Relaxed structures from a DFT study of the ligand transfer O* + Hhfac → O-H* + hfac*, which hands hfac to a top Mg atom (originally bonded to 5 O) on bare MgO(100)

They can include metastable forms and reference structures, such as a clean host or a free molecule. Learned potentials proposed many of the starting structures, and made any amorphous part.

A slab (C5F6H2Mg48O50), relaxed in r2SCAN+rVV10 with the first 32 atoms held:
111
Lattice="11.8655 0 0 0 11.8655 0 0 0 22.5" pbc="T T F"
O 1.464 1.476 6
O 4.431 1.476 6
O 7.397 1.476 6
O 10.364 1.476 6
Mg 2.948 2.96 6.04
Mg 5.915 2.96 6.04
Mg 8.881 2.96 6.04
Mg 11.847 2.96 6.04
O 1.464 4.442 6
O 4.431 4.442 6
O 7.397 4.442 6
O 10.364 4.442 6
Mg 2.948 5.926 6.04
Mg 5.915 5.926 6.04
Mg 8.881 5.926 6.04
Mg 11.847 5.926 6.04
O 1.464 7.408 6
O 4.431 7.408 6
O 7.397 7.408 6
O 10.364 7.408 6
Mg 2.948 8.892 6.04
Mg 5.915 8.892 6.04
Mg 8.881 8.892 6.04
Mg 11.847 8.892 6.04
O 1.464 10.375 6
O 4.431 10.375 6
O 7.397 10.375 6
O 10.364 10.375 6
Mg 2.948 11.859 6.04
Mg 5.915 11.859 6.04
Mg 8.881 11.859 6.04
Mg 11.847 11.859 6.04
O 2.958 0.006 8.149
O 5.905 0.002 8.128
Mg 1.465 1.469 8.129
Mg 4.431 1.476 8.08
Mg 7.399 1.482 8.13
Mg 10.361 1.476 8.118
O 5.899 2.948 8.149
O 2.955 2.953 8.129
O 8.879 2.96 8.122
O 11.85 2.962 8.116
Mg 4.439 4.442 8.13
Mg 7.398 4.44 8.126
Mg 10.358 4.443 8.12
Mg 1.452 4.456 8.106
O 2.945 5.924 8.117
O 5.913 5.923 8.119
O 8.882 5.926 8.116
O 11.844 5.929 8.115
Mg 1.464 7.414 8.12
Mg 4.431 7.412 8.118
Mg 7.399 7.406 8.118
Mg 10.364 7.408 8.115
O 2.947 8.894 8.123
O 5.918 8.891 8.117
O 8.886 8.886 8.112
O 11.846 8.891 8.116
Mg 1.465 10.374 8.123
Mg 4.426 10.374 8.13
Mg 7.412 10.362 8.109
Mg 10.366 10.374 8.118
O 8.882 11.854 8.116
O 11.85 11.859 8.119
O 1.472 1.492 10.238
O 7.395 1.452 10.211
O 10.37 1.478 10.225
Mg 2.867 3.043 10.172
Mg 8.892 2.961 10.228
Mg 11.829 2.962 10.198
O 4.414 4.44 10.238
O 10.364 4.444 10.237
O 1.444 4.463 10.226
O 7.411 4.464 10.228
Mg 2.946 5.945 10.199
Mg 5.913 5.939 10.202
Mg 8.882 5.928 10.201
Mg 11.84 5.933 10.199
O 1.463 7.409 10.236
O 4.43 7.406 10.228
O 7.399 7.406 10.235
O 10.364 7.409 10.235
Mg 2.946 8.881 10.223
Mg 5.921 8.87 10.211
Mg 8.888 8.884 10.195
Mg 11.844 8.89 10.2
O 7.426 10.347 10.216
O 1.443 10.361 10.228
O 4.454 10.381 10.211
O 10.367 10.373 10.235
Mg 6.004 11.77 10.176
Mg 8.904 11.852 10.216
Mg 11.834 11.86 10.201
O 4.416 1.5 10.277
Mg 5.978 3.038 10.321
Mg 2.866 11.789 10.305
H 4.357 1.48 11.252
O 3.564 0.218 12.422
O 5.746 2.375 12.435
F 8.394 2.662 12.628
F 8.648 0.5 12.722
F 3.231 9.449 12.662
C 6.371 1.351 12.76
F 5.385 9.157 12.765
C 4.578 11.446 12.768
C 5.905 0.027 12.91
C 7.867 1.531 13.136
C 4.369 9.961 13.165
H 6.634 11.155 13.217
F 7.999 1.604 14.465
F 4.291 9.851 14.497

A slab (C5F6H2Mg48O50), relaxed in r2SCAN+rVV10 with the first 32 atoms held:
111
Lattice="11.8655 0 0 0 11.8655 0 0 0 22.5" pbc="T T F"
O 1.464 1.476 6
O 4.431 1.476 6
O 7.397 1.476 6
O 10.364 1.476 6
Mg 2.948 2.96 6.04
Mg 5.915 2.96 6.04
Mg 8.881 2.96 6.04
Mg 11.847 2.96 6.04
O 1.464 4.442 6
O 4.431 4.442 6
O 7.397 4.442 6
O 10.364 4.442 6
Mg 2.948 5.926 6.04
Mg 5.915 5.926 6.04
Mg 8.881 5.926 6.04
Mg 11.847 5.926 6.04
O 1.464 7.408 6
O 4.431 7.408 6
O 7.397 7.408 6
O 10.364 7.408 6
Mg 2.948 8.892 6.04
Mg 5.915 8.892 6.04
Mg 8.881 8.892 6.04
Mg 11.847 8.892 6.04
O 1.464 10.375 6
O 4.431 10.375 6
O 7.397 10.375 6
O 10.364 10.375 6
Mg 2.948 11.859 6.04
Mg 5.915 11.859 6.04
Mg 8.881 11.859 6.04
Mg 11.847 11.859 6.04
Mg 1.451 1.463 8.106
Mg 4.438 1.476 8.129
Mg 7.399 1.477 8.124
Mg 10.359 1.475 8.12
O 2.954 2.966 8.129
O 5.9 2.97 8.149
O 8.879 2.958 8.123
O 11.849 2.956 8.117
Mg 1.464 4.45 8.13
Mg 4.431 4.442 8.078
Mg 7.399 4.437 8.13
Mg 10.361 4.442 8.119
O 2.959 5.911 8.149
O 5.905 5.916 8.129
O 8.882 5.93 8.117
O 11.85 5.924 8.119
Mg 1.466 7.409 8.126
Mg 4.425 7.411 8.131
Mg 7.411 7.423 8.109
Mg 10.367 7.41 8.119
O 2.947 8.89 8.123
O 5.919 8.894 8.117
O 8.886 8.897 8.113
O 11.846 8.893 8.116
Mg 1.464 10.37 8.121
Mg 4.431 10.372 8.119
Mg 7.399 10.378 8.119
Mg 10.364 10.375 8.115
O 2.945 11.861 8.117
O 5.913 11.861 8.119
O 8.882 11.858 8.116
O 11.844 11.855 8.115
O 1.444 1.456 10.227
O 4.414 1.482 10.238
O 7.411 1.455 10.228
O 10.364 1.474 10.237
Mg 2.865 2.878 10.173
Mg 8.892 2.957 10.225
Mg 11.828 2.957 10.199
O 1.468 4.425 10.238
O 10.368 4.441 10.227
O 7.392 4.465 10.211
Mg 8.903 5.933 10.215
Mg 11.835 5.924 10.202
Mg 6.003 6.016 10.175
O 1.444 7.422 10.228
O 4.454 7.406 10.209
O 7.426 7.437 10.217
O 10.367 7.41 10.236
Mg 2.946 8.902 10.227
Mg 5.922 8.915 10.217
Mg 8.889 8.899 10.195
Mg 11.845 8.893 10.201
O 1.463 10.375 10.238
O 4.43 10.38 10.227
O 7.4 10.379 10.237
O 10.364 10.375 10.235
Mg 2.946 11.84 10.198
Mg 5.913 11.846 10.202
Mg 8.882 11.856 10.201
Mg 11.84 11.851 10.199
Mg 5.981 2.88 10.307
O 4.409 4.425 10.279
Mg 2.869 5.99 10.314
H 4.403 4.393 11.256
O 5.709 3.569 12.43
O 3.545 5.742 12.432
F 3.244 8.388 12.638
F 8.351 3.251 12.652
F 8.629 5.409 12.738
F 5.404 8.653 12.723
C 6.344 4.587 12.762
C 4.566 6.373 12.759
C 5.892 5.915 12.903
C 4.379 7.866 13.139
C 7.834 4.39 13.151
H 6.628 6.648 13.203
F 7.954 4.324 14.482
F 4.312 7.994 14.469

A slab (C5F6H2Mg48O50), relaxed in r2SCAN+rVV10 with the first 32 atoms held:
111
Lattice="11.8655 0 0 0 11.8655 0 0 0 22.5" pbc="T T F"
O 1.464 1.476 6
O 4.431 1.476 6
O 7.397 1.476 6
O 10.364 1.476 6
Mg 2.948 2.96 6.04
Mg 5.915 2.96 6.04
Mg 8.881 2.96 6.04
Mg 11.847 2.96 6.04
O 1.464 4.442 6
O 4.431 4.442 6
O 7.397 4.442 6
O 10.364 4.442 6
Mg 2.948 5.926 6.04
Mg 5.915 5.926 6.04
Mg 8.881 5.926 6.04
Mg 11.847 5.926 6.04
O 1.464 7.408 6
O 4.431 7.408 6
O 7.397 7.408 6
O 10.364 7.408 6
Mg 2.948 8.892 6.04
Mg 5.915 8.892 6.04
Mg 8.881 8.892 6.04
Mg 11.847 8.892 6.04
O 1.464 10.375 6
O 4.431 10.375 6
O 7.397 10.375 6
O 10.364 10.375 6
Mg 2.948 11.859 6.04
Mg 5.915 11.859 6.04
Mg 8.881 11.859 6.04
Mg 11.847 11.859 6.04
O 2.96 0.014 8.14
Mg 1.46 1.476 8.125
Mg 4.449 1.475 8.067
Mg 10.357 1.479 8.117
O 2.963 2.938 8.143
O 8.883 2.961 8.119
O 11.855 2.959 8.117
Mg 4.44 4.442 8.135
Mg 7.404 4.444 8.124
Mg 10.36 4.445 8.119
Mg 1.456 4.452 8.112
O 2.945 5.921 8.116
O 5.912 5.925 8.116
O 8.885 5.931 8.111
O 11.849 5.928 8.113
Mg 1.462 7.408 8.116
Mg 4.434 7.409 8.115
Mg 7.4 7.41 8.119
Mg 10.361 7.409 8.115
O 2.94 8.891 8.111
O 5.915 8.891 8.116
O 8.885 8.89 8.113
O 11.846 8.892 8.116
Mg 1.455 10.365 8.112
Mg 4.437 10.372 8.129
Mg 7.399 10.373 8.123
Mg 10.36 10.373 8.118
O 8.883 11.857 8.114
O 11.852 11.858 8.118
O 5.895 0.007 8.154
Mg 7.392 1.477 8.151
O 5.895 2.944 8.157
O 1.469 1.475 10.245
O 7.406 1.468 10.221
O 10.371 1.476 10.233
Mg 2.88 3.03 10.2
Mg 8.896 2.968 10.231
Mg 11.829 2.963 10.198
O 4.415 4.443 10.227
O 10.375 4.449 10.22
O 1.45 4.455 10.234
O 7.423 4.477 10.204
Mg 2.95 5.939 10.199
Mg 5.92 5.94 10.204
Mg 8.885 5.932 10.198
Mg 11.84 5.931 10.197
O 1.464 7.408 10.233
O 4.43 7.406 10.232
O 7.397 7.411 10.231
O 10.365 7.411 10.234
Mg 2.949 8.876 10.193
Mg 5.914 8.88 10.212
Mg 8.881 8.888 10.203
Mg 11.839 8.888 10.2
O 7.424 10.349 10.215
O 1.445 10.362 10.233
O 4.403 10.362 10.194
O 10.365 10.377 10.235
Mg 2.881 11.781 10.198
Mg 8.889 11.861 10.193
Mg 11.828 11.858 10.2
Mg 5.997 3.055 10.313
Mg 5.983 11.759 10.317
O 4.348 1.479 10.432
H 4.601 1.457 11.374
O 5.939 2.748 12.382
O 5.62 11.795 12.389
F 8.907 3.413 12.673
C 6.821 2.436 13.202
F 6.864 9.572 13.268
C 6.403 0.04 13.354
F 7.355 4.764 13.378
C 7.846 3.539 13.537
C 7.051 1.192 13.802
C 6.651 10.59 14.12
H 7.779 1.116 14.594
F 8.354 3.447 14.769
F 5.566 10.281 14.85
F 7.701 10.644 14.953
